Relaxed crystal structures

Ag3VO4 (C2/c), relaxed in PBE:
{"group": "C2/c", "cell": {"a": 10.495, "b": 5.133, "c": 10.194, "beta": 116.44}, "sites": [["Ag", "4a", 0, 0, 0], ["Ag", "8f", 0.2442, 0.4577, 0.0983], ["V", "4e", 0, 0.5627, 0.25], ["O", "8f", 0.099, 0.363, 0.3949], ["O", "8f", 0.1125, 0.2421, 0.7034]]}

AgAlO2 (R-3m), relaxed in PBE:
{"group": "R-3m", "cell": {"a": 2.917, "c": 18.529}, "sites": [["Ag", "3a", 0, 0, 0], ["Al", "3b", 0, 0, 0.5], ["O", "6c", 0, 0, 0.1148]]}

Ag2MgHfO4 (C2/m), relaxed in PBE:
{"group": "C2/m", "cell": {"a": 12.68, "b": 3.228, "c": 5.533, "beta": 99}, "sites": [["Mg", "2a", 0, 0, 0], ["Hf", "2d", 0, 0.5, 0.5], ["Ag", "4i", 0.2539, 0, 0.7511], ["O", "4i", 0.0848, 0, 0.6877], ["O", "4i", 0.5801, 0, 0.1998]]}

Ag2MoO4 (Fddd), relaxed in PBE:
{"group": "Fddd", "origin": 2, "cell": {"a": 8.764, "b": 10.917, "c": 10.604}, "sites": [["Mo", "8a", 0.125, 0.125, 0.125], ["Ag", "16g", 0.125, 0.125, 0.4817], ["O", "32h", 0.0104, 0.0326, 0.2259]]}

LiAg2TaO4 (C2/c), relaxed in PBE:
{"group": "C2/c", "cell": {"a": 13.181, "b": 6.302, "c": 5.34, "beta": 105.94}, "sites": [["Ta", "4e", 0, 0.154, 0.25], ["Li", "4e", 0, 0.6216, 0.25], ["Ag", "8f", 0.2476, 0.1214, 0.7502], ["O", "8f", 0.0812, 0.1059, 0.6245], ["O", "8f", 0.0889, 0.6406, 0.6637]]}

Ag2MgHfO4 (C2/c), relaxed in PBE:
{"group": "C2/c", "cell": {"a": 13.086, "b": 6.426, "c": 5.544, "beta": 106.65}, "sites": [["Hf", "4e", 0, 0.1386, 0.25], ["Mg", "4e", 0, 0.6214, 0.25], ["Ag", "8f", 0.251, 0.1229, 0.754], ["O", "8f", 0.0828, 0.1187, 0.6374], ["O", "8f", 0.0827, 0.6277, 0.6387]]}

NaAg2TaO4 (C2/c), relaxed in PBE:
{"group": "C2/c", "cell": {"a": 13.109, "b": 6.819, "c": 5.508, "beta": 104.46}, "sites": [["Ta", "4e", 0, 0.1371, 0.25], ["Na", "4e", 0, 0.6176, 0.25], ["Ag", "8f", 0.2449, 0.1284, 0.7356], ["O", "8f", 0.0805, 0.0946, 0.6117], ["O", "8f", 0.0939, 0.672, 0.683]]}

LiAgO (I4/mmm), relaxed in PBE:
{"group": "I4/mmm", "cell": {"a": 9.279, "c": 3.815}, "sites": [["Ag", "8h", 0.1613, 0.1613, 0], ["O", "8i", 0.3213, 0, 0], ["Li", "8j", 0.1378, 0.5, 0]]}

Ag2ScAlO4 (C2/c), relaxed in PBE:
{"group": "C2/c", "cell": {"a": 12.869, "b": 6.181, "c": 5.3, "beta": 105.81}, "sites": [["Al", "4e", 0, 0.1198, 0.25], ["Sc", "4e", 0, 0.6313, 0.25], ["Ag", "8f", 0.2489, 0.1258, 0.7431], ["O", "8f", 0.0789, 0.1073, 0.6215], ["O", "8f", 0.0813, 0.6436, 0.6534]]}

Ag2TeO3 (P-3), relaxed in PBE:
{"group": "P-3", "cell": {"a": 5.852, "c": 6.677}, "sites": [["Ag", "1a", 0, 0, 0], ["Ag", "1b", 0, 0, 0.5], ["Ag", "2d", "1/3", "2/3", 0.616], ["Te", "2d", "1/3", "2/3", 0.1305], ["O", "6g", 0.2969, 0.36, 0.2597]]}
